Relaxed point defects in CdAg2O4 (I41/a)

Each is one defect in a periodic cell, named by the atoms that it adds and removes. Nearby atoms may have rearranged, and its site needn't be the most stable one. Unless it was free, the lattice is the bulk crystal's, which may come from another functional.

One O vacancy (Ag20Cd10O39, charge +2), relaxed in r2SCAN:
69
Lattice="0 0 -10.0318 8.8117 2.9372 -5.0159 2.9372 -8.8117 -5.0159" pbc="T T T"
O 9.784 -5.563 -18.32
O 10.869 -3.28 -16.848
Cd 8.801 -4.389 -16.327
O 9.979 -6.439 -15.811
O 7.626 -2.378 -15.806
Ag 5.876 -5.88 -15.054
O 7.637 -5.331 -14.295
O 9.997 -3.503 -14.34
O 7.661 0.57 -14.307
Cd 2.885 -7.235 -13.999
Cd 8.801 -1.484 -13.819
O 4.936 -6.218 -13.303
O 10.824 -6.174 -13.281
O 6.774 -2.641 -13.298
O 4.99 -0.291 -13.254
Ag 10.279 -4.388 -12.584
Ag 1.479 -4.421 -12.543
Ag 4.414 -4.445 -12.543
Ag 7.345 -4.397 -12.546
Ag 4.421 1.467 -12.506
Ag 7.377 1.477 -12.547
O 7.953 -6.147 -11.79
O 3.859 -2.681 -11.774
O 9.711 -2.636 -11.826
O 7.907 -0.286 -11.784
Cd 5.863 -1.472 -11.277
Cd 6.005 -7.287 -11.236
O 4.735 -5.375 -10.802
O 10.591 -5.313 -10.832
O 1.19 -3.526 -10.773
O 7.033 -3.493 -10.788
O 4.651 0.536 -10.744
Ag 2.959 -5.912 -10.071
Ag 8.791 -2.921 -10.06
Ag 8.815 2.873 -10.064
Ag 8.852 -5.864 -10.032
Ag 2.943 -2.938 -10.02
Ag 2.881 0.027 -9.978
Ag 8.784 0 -10.006
O 7.104 -6.425 -9.25
O 4.687 -2.362 -9.262
O 10.552 -2.324 -9.326
O 7.019 -0.552 -9.277
O 1.118 -0.422 -9.134
Cd 5.882 -4.396 -8.771
Cd 5.836 1.451 -8.758
O 3.857 -5.596 -8.318
O 2.019 -3.234 -8.268
O 7.908 -3.22 -8.289
O 3.756 0.298 -8.198
Ag 4.417 -7.359 -7.573
Ag 4.382 -1.471 -7.493
Ag 7.326 -1.469 -7.525
Ag 1.432 -1.442 -7.459
O 6.791 -5.575 -6.769
O 4.957 -3.24 -6.775
O 6.759 0.289 -6.77
Cd 2.94 -4.396 -6.293
Cd 8.807 1.441 -6.266
O 4.125 -6.428 -5.824
O 1.738 -2.35 -5.724
O 4.099 -0.565 -5.725
Ag 5.866 -2.945 -5.017
Ag 5.88 -0.004 -4.996
O 4.107 -3.518 -4.258
O 1.77 0.519 -4.348
Cd 2.969 -1.488 -3.704
O 0.897 -2.651 -3.235
O 2.006 -0.295 -1.728

One Ag vacancy (Ag19Cd10O40, charge -3), relaxed in r2SCAN:
69
Lattice="0 0 -10.0318 8.8117 2.9372 -5.0159 2.9372 -8.8117 -5.0159" pbc="T T T"
O 9.698 -5.57 -18.285
O 10.849 -3.243 -16.838
Cd 8.898 -4.505 -16.243
O 7.66 -2.434 -15.796
O 9.973 -0.581 -15.784
Ag 5.837 -5.859 -15.07
O 7.6 -5.294 -14.306
O 10 -3.575 -14.306
O 7.681 0.551 -14.3
Cd 2.966 -7.369 -13.754
Cd 8.84 -1.484 -13.783
O 4.961 -6.113 -13.301
O 6.773 -2.633 -13.287
O 5.003 -0.299 -13.266
Ag 10.292 -4.464 -12.517
Ag 4.386 -4.362 -12.549
Ag 7.327 -4.411 -12.534
Ag 7.322 1.474 -12.512
O 3.912 -8.435 -11.942
O 7.864 -6.174 -11.775
O 3.815 -2.613 -11.783
O 9.718 -2.63 -11.826
O 7.904 -0.284 -11.761
Cd 5.875 -1.446 -11.286
Cd 5.793 -7.389 -11.225
O 4.686 -5.28 -10.794
O 7.04 -3.49 -10.776
O 4.694 0.569 -10.784
O 6.923 2.299 -10.787
O 10.573 -5.251 -10.71
Ag 2.952 -5.982 -10.058
Ag 8.819 -2.912 -10.055
Ag 2.943 -0.013 -10.055
Ag 8.802 -5.857 -10.018
Ag 2.927 -2.96 -10.017
Ag 8.793 0.112 -10.015
O 1.174 -0.62 -9.361
O 4.822 -8.169 -9.285
O 7.052 -6.441 -9.288
O 4.705 -2.381 -9.295
O 7.061 -0.592 -9.278
Cd 5.871 -4.425 -8.786
Cd 5.953 1.518 -8.847
O 3.841 -5.588 -8.311
O 7.931 -3.258 -8.288
O 3.882 0.302 -8.297
O 2.027 -3.24 -8.246
O 7.833 2.564 -8.13
Ag 4.424 -7.346 -7.559
Ag 1.452 -1.407 -7.554
Ag 7.341 -7.342 -7.528
Ag 4.42 -1.46 -7.536
Ag 7.359 -1.51 -7.521
O 6.743 -5.572 -6.807
O 4.972 -3.239 -6.785
O 6.783 0.242 -6.772
Cd 2.905 -4.387 -6.289
Cd 8.78 1.497 -6.318
O 4.064 -6.422 -5.772
O 1.746 -2.297 -5.766
O 4.145 -0.576 -5.765
Ag 5.872 -2.935 -5.02
Ag 5.909 -0.013 -5.003
O 1.773 -5.29 -4.287
O 4.085 -3.437 -4.275
Cd 2.846 -1.365 -3.83
O 0.896 -2.629 -3.234
Ag 1.467 -4.404 -2.511
O 2.048 -0.302 -1.787

One interstitial Ag atom (Ag21Cd10O40, charge +3), loosely relaxed in r2SCAN:
71
Lattice="0 0 -10.0318 8.8117 2.9372 -5.0159 2.9372 -8.8117 -5.0159" pbc="T T T"
O 9.725 -5.568 -18.32
Ag 10.295 -1.521 -17.557
Ag 7.337 -7.282 -17.502
Cd 8.867 -4.422 -16.365
O 7.777 -2.376 -15.878
Ag 6.098 -3.149 -15.221
Ag 11.615 -5.761 -15.146
Ag 5.892 -5.938 -15.01
O 7.775 0.616 -14.354
O 7.667 -5.365 -14.297
O 9.991 -3.488 -14.323
Cd 2.924 -7.36 -13.833
Cd 8.871 -1.473 -13.796
O 6.861 -2.709 -13.418
O 4.995 -6.308 -13.253
O 10.825 -6.142 -13.346
O 5.275 -0.109 -13.194
Ag 7.373 -4.436 -12.557
Ag 10.27 -4.397 -12.565
Ag 7.364 1.476 -12.585
Ag 4.484 -4.547 -12.545
O 7.903 -0.312 -11.868
O 3.804 -8.508 -11.844
O 2.116 -6.18 -11.799
O 7.877 -6.201 -11.766
O 4.083 -2.683 -11.834
O 9.731 -2.633 -11.815
Cd 5.876 -7.359 -11.271
Cd 5.96 -1.452 -11.101
O 4.722 -5.302 -10.757
O 10.552 -5.311 -10.81
O 1.22 -3.488 -10.812
O 7.069 -3.5 -10.816
O 6.979 2.322 -10.827
O 4.682 0.586 -10.739
Ag 8.836 -2.954 -10.059
Ag 2.964 -2.904 -10.076
Ag 8.729 -0.06 -10.092
Ag 8.797 -5.86 -10.031
Ag 2.935 -5.818 -10.021
Ag 2.934 0.003 -10
O 4.548 -7.95 -9.376
O 7.049 -6.432 -9.25
O 10.589 -2.397 -9.291
O 4.694 -2.335 -9.277
O 1.179 -0.572 -9.291
O 6.987 -0.559 -9.298
Cd 5.899 -4.404 -8.828
Cd 5.857 1.459 -8.739
O 3.808 -5.457 -8.253
O 2.069 -3.193 -8.311
O 7.92 -3.25 -8.313
O 9.457 0.139 -8.238
O 3.822 0.219 -8.19
Ag 7.37 -1.488 -7.572
Ag 4.36 -7.201 -7.509
Ag 1.458 -1.46 -7.541
Ag 4.437 -1.541 -7.474
O 5.061 -3.331 -6.876
O 6.815 0.283 -6.826
O 6.748 -5.558 -6.744
Cd 2.911 -4.405 -6.3
Cd 8.803 1.507 -6.214
O 1.709 -2.4 -5.772
O 4.103 -6.405 -5.72
O 4.24 -0.708 -5.599
Ag 6.037 0.069 -5.044
O 4.261 -3.712 -4.364
Cd 1.927 -1.196 -3.793
Ag 4.387 -1.806 -3.702
O 1.984 -0.185 -1.758

O in place of one Ag atom (Ag19Cd10O41, charge +1), loosely relaxed in r2SCAN:
70
Lattice="0 0 -10.0318 8.8117 2.9372 -5.0159 2.9372 -8.8117 -5.0159" pbc="T T T"
O 9.812 -5.545 -18.325
Ag 7.364 -7.33 -17.518
Cd 8.76 -4.283 -16.378
O 7.6 -2.323 -15.777
O 9.913 -6.128 -15.606
Ag 5.842 -5.87 -15.078
Ag 5.859 -2.942 -15.022
O 9.901 -3.412 -14.454
O 7.564 -5.27 -14.305
O 10.316 -6.285 -14.249
O 7.64 0.588 -14.178
Cd 2.912 -7.277 -13.892
Cd 8.795 -1.459 -13.727
O 4.96 -6.206 -13.307
O 6.749 -2.609 -13.259
O 4.978 -0.295 -13.21
Ag 10.189 -4.534 -12.866
Ag 4.413 -4.451 -12.518
Ag 7.307 -4.38 -12.538
Ag 7.421 1.547 -12.405
O 2.08 -6.158 -11.893
O 9.727 -2.796 -11.86
O 7.938 -6.146 -11.814
O 3.855 -2.688 -11.747
O 7.941 -0.246 -11.694
Cd 6.026 -7.268 -11.273
Cd 5.868 -1.455 -11.236
O 10.599 -5.489 -11.099
O 4.723 -5.371 -10.767
O 1.19 -3.546 -10.75
O 7.033 -3.504 -10.765
O 4.635 0.553 -10.731
Ag 2.92 -5.915 -10.101
Ag 8.908 -5.896 -10.084
Ag 8.808 -2.952 -10.069
Ag 2.938 -2.964 -9.989
Ag 2.862 -0.01 -9.989
Ag 8.812 0.082 -9.941
O 7.152 -6.41 -9.255
O 10.554 -2.326 -9.338
O 4.692 -2.399 -9.239
O 7.029 -0.518 -9.25
O 1.12 -0.511 -9.147
Cd 5.881 -4.424 -8.78
Cd 5.631 1.305 -8.635
O 3.785 -5.625 -8.313
O 7.903 -3.172 -8.287
O 1.994 -3.223 -8.231
O 3.718 0.214 -8.195
Ag 4.352 -7.372 -7.561
Ag 4.396 -1.529 -7.466
Ag 7.327 -1.426 -7.503
Ag 1.506 -1.466 -7.397
O 6.766 -5.562 -6.796
O 4.974 -3.287 -6.748
O 6.786 0.32 -6.703
O 1.089 0.333 -6.508
Cd 2.896 -4.451 -6.302
Cd 8.859 1.383 -6.099
O 4.076 -6.474 -5.806
O 1.804 -2.428 -5.685
O 4.154 -0.599 -5.701
O 0.716 0.221 -5.159
Ag 5.893 -0.008 -4.929
O 1.908 0.527 -4.354
O 4.111 -3.549 -4.238
Cd 2.976 -1.544 -3.697
O 0.88 -2.568 -3.164
Ag 1.47 -4.379 -2.525
O 1.997 -0.296 -1.743

O in place of one Ag atom (Ag19Cd10O41, charge +3), loosely relaxed in r2SCAN:
70
Lattice="0 0 -10.0318 8.8117 2.9372 -5.0159 2.9372 -8.8117 -5.0159" pbc="T T T"
O 9.792 -5.565 -18.342
Ag 7.349 -7.323 -17.525
Cd 8.722 -4.237 -16.413
O 7.583 -2.301 -15.806
O 10.111 -6.016 -15.727
Ag 5.863 -5.881 -15.063
O 10.421 -6.277 -14.458
O 9.903 -3.429 -14.432
O 7.619 -5.334 -14.309
O 7.615 0.567 -14.207
Cd 2.88 -7.264 -13.909
Cd 8.788 -1.464 -13.765
O 4.962 -6.232 -13.293
O 6.761 -2.625 -13.288
O 4.958 -0.291 -13.219
Ag 10.204 -4.488 -12.808
Ag 7.324 -4.385 -12.56
Ag 4.417 -4.469 -12.516
Ag 7.383 1.512 -12.467
O 2.065 -6.162 -11.882
O 9.73 -2.763 -11.857
O 7.943 -6.143 -11.822
O 3.863 -2.705 -11.745
O 7.917 -0.258 -11.719
Cd 6.004 -7.26 -11.318
Cd 5.853 -1.461 -11.253
O 10.599 -5.461 -11.071
O 4.711 -5.385 -10.764
O 1.196 -3.541 -10.753
O 7.027 -3.498 -10.796
O 4.633 0.571 -10.731
Ag 2.916 -5.926 -10.089
Ag 8.892 -5.891 -10.087
Ag 8.792 -2.945 -10.076
Ag 2.943 -2.951 -9.991
Ag 2.862 0 -9.967
Ag 8.808 0.053 -9.961
O 4.877 -8.139 -9.339
O 7.137 -6.399 -9.263
O 10.533 -2.327 -9.334
O 7.009 -0.447 -9.255
O 4.694 -2.376 -9.241
O 1.115 -0.497 -9.106
Cd 5.866 -4.413 -8.792
Cd 5.655 1.348 -8.65
O 3.775 -5.616 -8.293
O 7.87 -3.14 -8.31
O 2 -3.218 -8.239
O 3.74 0.238 -8.188
Ag 4.347 -7.342 -7.502
Ag 4.38 -1.517 -7.464
Ag 7.304 -1.388 -7.521
Ag 1.474 -1.503 -7.4
O 6.762 -5.556 -6.791
O 4.953 -3.274 -6.755
O 6.759 0.351 -6.715
Cd 2.915 -4.445 -6.276
O 0.95 0.211 -6.274
Cd 8.858 1.381 -6.088
O 4.076 -6.444 -5.765
O 1.795 -2.484 -5.708
O 4.097 -0.598 -5.695
Ag 5.853 -2.945 -5.006
O 0.978 -0.145 -4.95
Ag 5.849 0 -4.945
O 4.121 -3.571 -4.239
Cd 3.013 -1.582 -3.645
O 0.883 -2.566 -3.186
Ag 1.465 -4.376 -2.524
O 1.976 -0.284 -1.707

O in place of one Ag atom (Ag19Cd10O41, charge -1), loosely relaxed in r2SCAN:
70
Lattice="0 0 -10.0318 8.8117 2.9372 -5.0159 2.9372 -8.8117 -5.0159" pbc="T T T"
O 9.684 -5.582 -18.324
O 10.863 -3.248 -16.822
Cd 8.865 -4.459 -16.284
O 9.781 -6.482 -15.801
O 7.646 -2.382 -15.785
Ag 5.875 -5.846 -15.067
Ag 5.879 -2.926 -15.03
O 7.642 -5.28 -14.322
O 9.979 -3.466 -14.296
O 7.652 0.558 -14.271
Cd 8.816 -1.448 -13.758
Cd 2.968 -7.383 -13.708
O 5.009 -6.124 -13.298
O 6.779 -2.627 -13.265
O 4.949 -0.324 -13.3
Ag 10.302 -4.389 -12.56
Ag 1.474 -4.419 -12.526
Ag 4.417 -4.394 -12.517
Ag 7.355 -4.403 -12.544
Ag 7.302 1.483 -12.494
O 3.966 -8.419 -11.9
O 7.949 -6.182 -11.852
O 9.676 -2.65 -11.78
O 3.833 -2.649 -11.75
O 7.898 -0.268 -11.743
Cd 5.873 -7.36 -11.397
Cd 5.885 -1.473 -11.275
O 10.591 -5.361 -10.822
O 4.71 -5.339 -10.772
O 7.047 -3.523 -10.761
O 4.666 0.532 -10.821
O 1.187 -3.547 -10.74
Ag 8.816 -5.898 -10.066
Ag 2.946 -5.943 -10.042
Ag 2.943 -2.976 -9.978
Ag 8.804 -2.94 -10.009
Ag 2.935 -0.031 -10.041
Ag 8.808 0.086 -9.999
O 3.027 -8.769 -9.527
O 7.027 -6.478 -9.336
O 4.72 -2.4 -9.261
O 10.578 -2.381 -9.28
O 1.177 -0.616 -9.308
O 7.055 -0.558 -9.268
Cd 5.861 1.461 -8.935
Cd 5.878 -4.432 -8.771
O 3.813 -5.595 -8.266
O 3.898 0.281 -8.31
O 8.175 2.716 -8.325
O 2.024 -3.239 -8.211
O 7.907 -3.235 -8.247
Ag 4.358 -7.337 -7.47
Ag 4.418 -1.474 -7.515
Ag 7.352 -1.462 -7.508
Ag 1.469 -1.408 -7.504
O 6.736 -5.594 -6.828
O 6.808 0.32 -6.775
O 4.967 -3.237 -6.75
Cd 2.897 -4.368 -6.253
Cd 8.844 1.407 -6.169
O 4.115 -0.551 -5.76
O 4.093 -6.396 -5.731
O 1.768 -2.308 -5.724
Ag 5.889 0.004 -5.014
O 4.114 -3.486 -4.243
O 1.507 0.435 -4.177
Cd 2.916 -1.5 -3.759
O 0.901 -2.64 -3.208
Ag 4.381 1.45 -2.543
O 2.02 -0.3 -1.749

O in place of one Ag atom (Ag19Cd10O41, charge +2, atomic moments summing to 0.9 μB), loosely relaxed in r2SCAN:
70
Lattice="0 0 -10.0318 8.8117 2.9372 -5.0159 2.9372 -8.8117 -5.0159" pbc="T T T"
O 9.803 -5.579 -18.316
Ag 7.364 -7.333 -17.525
Cd 8.715 -4.225 -16.39
O 7.59 -2.291 -15.791
O 9.992 -0.608 -15.763
O 10.056 -6.066 -15.652
Ag 5.867 -5.878 -15.074
Ag 5.862 -2.944 -15.025
O 10.323 -6.318 -14.388
O 9.905 -3.43 -14.414
O 7.623 -5.324 -14.308
O 7.639 0.58 -14.208
Cd 2.919 -7.271 -13.871
Cd 8.801 -1.461 -13.752
O 4.981 -6.208 -13.302
O 6.763 -2.622 -13.269
O 4.975 -0.3 -13.219
Ag 10.203 -4.48 -12.785
Ag 7.325 -4.39 -12.552
Ag 4.416 -4.457 -12.518
Ag 7.399 1.493 -12.462
O 2.055 -6.163 -11.869
O 9.732 -2.752 -11.851
O 7.959 -6.149 -11.816
O 3.837 -2.7 -11.751
O 7.928 -0.271 -11.724
Cd 6.019 -7.269 -11.278
Cd 5.846 -1.473 -11.241
O 10.604 -5.45 -11.058
O 4.711 -5.378 -10.765
O 7.028 -3.512 -10.781
O 4.637 0.563 -10.727
Ag 2.918 -5.921 -10.084
Ag 8.902 -5.893 -10.074
Ag 8.795 -2.944 -10.069
Ag 2.93 -2.964 -9.985
Ag 2.854 -0.014 -9.982
Ag 8.805 0.075 -9.961
O 7.148 -6.412 -9.264
O 10.539 -2.333 -9.327
O 7.004 -0.474 -9.265
O 4.685 -2.399 -9.243
O 1.111 -0.507 -9.13
Cd 5.871 -4.425 -8.787
Cd 5.585 1.276 -8.608
O 3.788 -5.633 -8.302
O 7.879 -3.153 -8.302
O 1.994 -3.215 -8.22
O 3.687 0.199 -8.181
Ag 4.374 -7.368 -7.545
Ag 4.387 -1.541 -7.466
Ag 7.311 -1.397 -7.523
Ag 10.269 -1.443 -7.535
Ag 1.502 -1.468 -7.382
O 6.787 -5.562 -6.795
O 4.988 -3.29 -6.753
O 6.774 0.347 -6.719
O 1.072 0.32 -6.459
Cd 2.92 -4.436 -6.286
Cd 8.87 1.392 -6.099
O 4.09 -6.466 -5.794
O 1.803 -2.432 -5.68
O 4.146 -0.607 -5.704
O 0.749 0.229 -5.106
Ag 5.876 -0.009 -4.942
O 1.943 0.525 -4.337
O 4.121 -3.559 -4.24
Cd 2.977 -1.564 -3.696
O 0.857 -2.573 -3.177
O 1.994 -0.299 -1.735

O in place of one Cd atom (Ag20Cd9O41, charge +2, atomic moments summing to 3.6 μB), loosely relaxed in r2SCAN:
70
Lattice="0 0 -10.0318 8.8117 2.9372 -5.0159 2.9372 -8.8117 -5.0159" pbc="T T T"
O 9.616 -5.633 -18.301
O 10.772 -3.158 -16.757
Cd 8.819 -4.388 -16.315
O 9.976 -6.433 -15.807
O 7.628 -2.37 -15.808
Ag 5.917 -5.85 -15.057
Ag 11.733 -5.87 -15.031
O 7.676 -5.29 -14.32
O 9.986 -3.452 -14.273
O 7.647 0.572 -14.319
O 3.332 -8.043 -13.996
Cd 8.797 -1.462 -13.795
O 10.798 -6.153 -13.305
O 5.118 -6.103 -13.263
O 6.775 -2.64 -13.282
O 4.979 -0.297 -13.29
Ag 7.332 1.465 -12.552
Ag 4.397 -4.407 -12.55
Ag 7.362 -4.402 -12.55
Ag 10.273 -4.394 -12.538
O 7.909 -6.173 -11.804
O 3.812 -2.663 -11.803
O 9.745 -2.637 -11.751
O 7.926 -0.279 -11.804
Cd 5.881 -7.332 -11.259
Cd 5.881 -1.491 -11.303
O 10.54 -5.398 -10.843
O 4.696 -5.299 -10.785
O 7.092 -3.519 -10.771
O 1.143 -3.419 -10.758
O 4.709 0.539 -10.792
Ag 8.793 -5.898 -10.046
Ag 2.934 -5.847 -10.021
Ag 8.825 -2.96 -10.002
Ag 2.93 -2.907 -10.024
Ag 2.953 0.037 -10.042
Ag 8.807 -0.007 -10.039
O 7.03 -6.445 -9.286
O 4.703 -2.366 -9.304
O 7.049 -0.577 -9.308
O 10.518 -2.274 -9.245
O 1.032 -0.352 -9.236
Cd 5.865 -4.406 -8.785
Cd 5.873 1.46 -8.792
O 3.851 -5.581 -8.272
O 7.9 -3.256 -8.261
O 2.019 -3.203 -8.266
O 3.826 0.308 -8.279
Ag 4.408 -7.343 -7.512
Ag 1.474 -1.471 -7.459
Ag 4.402 -1.463 -7.537
Ag 7.325 -1.488 -7.542
Ag 10.235 -1.398 -7.472
O 6.79 -5.583 -6.788
O 4.974 -3.221 -6.782
O 6.739 0.27 -6.809
O 0.984 0.268 -6.678
Cd 8.724 1.453 -6.402
Cd 2.969 -4.413 -6.28
O 4.156 -6.385 -5.782
O 4.107 -0.56 -5.772
O 1.785 -2.408 -5.747
Ag 5.869 -2.929 -5.017
Ag 5.875 -0.004 -5.026
O 4.103 -3.496 -4.273
O 1.744 0.56 -4.243
Cd 2.96 -1.449 -3.761
O 0.896 -2.599 -3.265
Ag 4.405 1.457 -2.519
O 2.026 -0.299 -1.741

O in place of one Cd atom (Ag20Cd9O41, charge -2), loosely relaxed in r2SCAN:
70
Lattice="0 0 -10.0318 8.8117 2.9372 -5.0159 2.9372 -8.8117 -5.0159" pbc="T T T"
O 9.554 -5.642 -18.307
O 10.779 -3.174 -16.777
Cd 8.852 -4.389 -16.355
O 9.986 -6.431 -15.814
O 7.634 -2.347 -15.798
O 9.973 -0.565 -15.755
Ag 5.911 -5.82 -15.142
O 7.667 -5.263 -14.307
O 9.973 -3.488 -14.302
O 7.635 0.548 -14.309
Cd 8.821 -1.476 -13.779
O 3.754 -6.927 -13.619
O 4.854 -6.285 -13.341
O 6.764 -2.62 -13.284
O 4.966 -0.31 -13.259
Ag 4.383 -4.418 -12.554
Ag 10.256 -4.43 -12.554
Ag 7.342 1.484 -12.564
Ag 7.323 -4.396 -12.549
O 7.842 -6.185 -11.836
O 9.691 -2.668 -11.8
O 3.827 -2.613 -11.776
O 7.93 -0.285 -11.791
Cd 5.864 -1.45 -11.279
Cd 5.856 -7.433 -11.213
O 4.713 -5.391 -10.813
O 10.509 -5.352 -10.825
O 7.027 -3.527 -10.768
O 4.675 0.634 -10.765
Ag 8.766 -5.905 -10.068
Ag 2.919 -5.872 -10.043
Ag 2.938 -2.952 -10.012
Ag 8.804 -2.931 -10.026
Ag 2.917 -0.004 -10.021
Ag 8.799 0.007 -10.012
O 7.01 -6.493 -9.326
O 4.712 -2.376 -9.288
O 10.483 -2.176 -9.323
O 1.26 -0.822 -9.328
O 7.012 -0.54 -9.286
Cd 5.88 -4.424 -8.816
Cd 5.848 1.497 -8.794
O 3.856 -5.579 -8.306
O 7.895 -3.199 -8.268
O 7.886 2.625 -8.275
O 2.071 -3.315 -8.233
O 3.82 0.29 -8.249
O 9.665 0.344 -8.234
Ag 4.407 -7.343 -7.567
Ag 7.349 -7.326 -7.545
Ag 1.489 -1.547 -7.504
Ag 4.407 -1.482 -7.521
Ag 7.322 -1.445 -7.525
Ag 10.241 -1.426 -7.505
O 6.857 -5.513 -6.885
O 4.988 -3.245 -6.793
O 6.742 0.308 -6.771
O 0.938 0.199 -6.747
Cd 2.921 -4.456 -6.242
Cd 8.797 1.508 -6.226
O 4.169 -6.417 -5.86
O 1.765 -2.4 -5.722
O 4.114 -0.617 -5.739
Ag 5.872 -2.928 -5.026
Ag 0.012 -0.038 -5.018
Ag 5.868 -0.016 -4.999
O 4.107 -3.495 -4.3
O 1.783 0.497 -4.282
Cd 2.926 -1.496 -3.72
O 2.026 -0.285 -1.755

O in place of one Cd atom (Ag20Cd9O41, charge +3, atomic moments summing to 0.9 μB), loosely relaxed in r2SCAN:
70
Lattice="0 0 -10.0318 8.8117 2.9372 -5.0159 2.9372 -8.8117 -5.0159" pbc="T T T"
O 9.632 -5.65 -18.304
Ag 10.246 -1.41 -17.503
O 10.79 -3.158 -16.749
Cd 8.843 -4.387 -16.304
O 9.981 -6.446 -15.809
O 7.625 -2.373 -15.805
Ag 5.921 -5.833 -15.085
O 7.68 -5.291 -14.324
O 9.988 -3.462 -14.276
O 7.646 0.564 -14.32
O 3.265 -8.053 -14.021
Cd 8.794 -1.47 -13.798
O 10.782 -6.166 -13.315
O 5.123 -6.078 -13.286
O 6.771 -2.646 -13.285
O 4.979 -0.295 -13.285
Ag 7.361 -4.409 -12.554
Ag 4.397 -4.4 -12.549
Ag 10.271 -4.402 -12.54
Ag 7.333 1.451 -12.55
O 7.892 -6.177 -11.802
O 3.825 -2.664 -11.794
O 9.743 -2.641 -11.764
O 7.943 -0.289 -11.806
Cd 5.891 -1.474 -11.298
Cd 5.888 -7.343 -11.211
O 10.54 -5.405 -10.849
O 4.697 -5.312 -10.795
O 7.088 -3.522 -10.782
O 1.156 -3.431 -10.755
O 4.709 0.542 -10.788
Ag 8.797 -5.899 -10.046
Ag 2.932 -5.844 -10.021
Ag 8.821 -2.956 -10.017
Ag 2.937 -2.904 -10.022
Ag 8.816 -0.01 -10.035
Ag 2.938 0.05 -10.028
Ag 8.793 2.93 -10.009
O 7.035 -6.447 -9.284
O 4.702 -2.347 -9.297
O 10.502 -2.252 -9.255
O 7.052 -0.578 -9.307
O 1.01 -0.317 -9.211
Cd 5.881 -4.399 -8.785
Cd 5.86 1.455 -8.783
O 3.877 -5.57 -8.29
O 7.904 -3.254 -8.272
O 2.014 -3.199 -8.272
O 3.814 0.318 -8.26
Ag 4.412 -7.33 -7.518
Ag 7.324 -1.492 -7.542
Ag 4.399 -1.448 -7.529
Ag 1.469 -1.478 -7.445
O 6.809 -5.569 -6.797
O 4.976 -3.206 -6.785
O 6.73 0.263 -6.809
O 0.992 0.262 -6.656
Cd 8.715 1.436 -6.413
Cd 2.984 -4.412 -6.349
O 4.168 -6.348 -5.814
O 4.104 -0.563 -5.758
O 1.8 -2.437 -5.735
Ag 5.864 -2.924 -5.016
Ag 5.873 -0.007 -5.023
O 4.101 -3.48 -4.264
O 1.742 0.535 -4.23
Cd 2.951 -1.454 -3.741
O 0.888 -2.608 -3.255
Ag 4.406 1.462 -2.513
O 2.001 -0.289 -1.723

O in place of one Cd atom (Ag20Cd9O41, charge +1, atomic moments summing to 2.7 μB), loosely relaxed in r2SCAN:
70
Lattice="0 0 -10.0318 8.8117 2.9372 -5.0159 2.9372 -8.8117 -5.0159" pbc="T T T"
O 9.614 -5.631 -18.291
O 10.775 -3.158 -16.753
Cd 8.828 -4.384 -16.33
O 9.981 -6.44 -15.801
O 7.627 -2.363 -15.808
Ag 5.915 -5.852 -15.053
Ag 11.736 -5.869 -15.026
O 7.677 -5.295 -14.325
O 9.971 -3.462 -14.272
O 7.642 0.574 -14.32
O 3.347 -8.024 -13.992
Cd 8.803 -1.459 -13.796
O 10.804 -6.154 -13.299
O 5.134 -6.112 -13.255
O 6.778 -2.641 -13.285
O 4.977 -0.3 -13.288
Ag 7.356 -4.406 -12.553
Ag 7.332 1.467 -12.551
Ag 4.397 -4.416 -12.55
Ag 10.272 -4.395 -12.535
O 7.916 -6.173 -11.804
O 3.801 -2.662 -11.804
O 9.736 -2.636 -11.764
O 7.929 -0.282 -11.807
Cd 5.876 -7.321 -11.267
Cd 5.888 -1.509 -11.303
O 10.549 -5.395 -10.836
O 4.678 -5.301 -10.784
O 7.075 -3.538 -10.775
O 1.146 -3.422 -10.76
O 4.712 0.537 -10.791
Ag 8.798 -5.893 -10.041
Ag 2.917 -5.848 -10.014
Ag 2.921 -2.907 -10.024
Ag 8.827 -2.949 -10.007
Ag 2.956 0.039 -10.041
Ag 8.81 -0.005 -10.041
O 7.034 -6.449 -9.288
O 4.701 -2.366 -9.305
O 10.515 -2.231 -9.281
O 7.047 -0.571 -9.307
O 1.034 -0.342 -9.238
Cd 5.868 -4.406 -8.793
Cd 5.874 1.467 -8.789
O 3.847 -5.577 -8.261
O 2.021 -3.201 -8.258
O 7.899 -3.249 -8.266
O 3.828 0.303 -8.276
Ag 4.408 -7.338 -7.511
Ag 1.474 -1.464 -7.458
Ag 4.402 -1.468 -7.537
Ag 7.328 -1.484 -7.543
Ag 10.25 -1.414 -7.498
O 6.789 -5.582 -6.792
O 4.97 -3.225 -6.781
O 6.735 0.273 -6.807
O 0.977 0.272 -6.678
Cd 8.73 1.447 -6.401
Cd 2.951 -4.429 -6.248
O 4.16 -6.402 -5.775
O 4.104 -0.563 -5.771
O 1.785 -2.395 -5.749
Ag 5.873 -2.931 -5.018
Ag 5.871 -0.004 -5.025
O 4.114 -3.498 -4.272
O 1.749 0.559 -4.243
Cd 2.955 -1.462 -3.755
O 0.89 -2.6 -3.268
Ag 4.406 1.459 -2.519
O 2.031 -0.295 -1.74
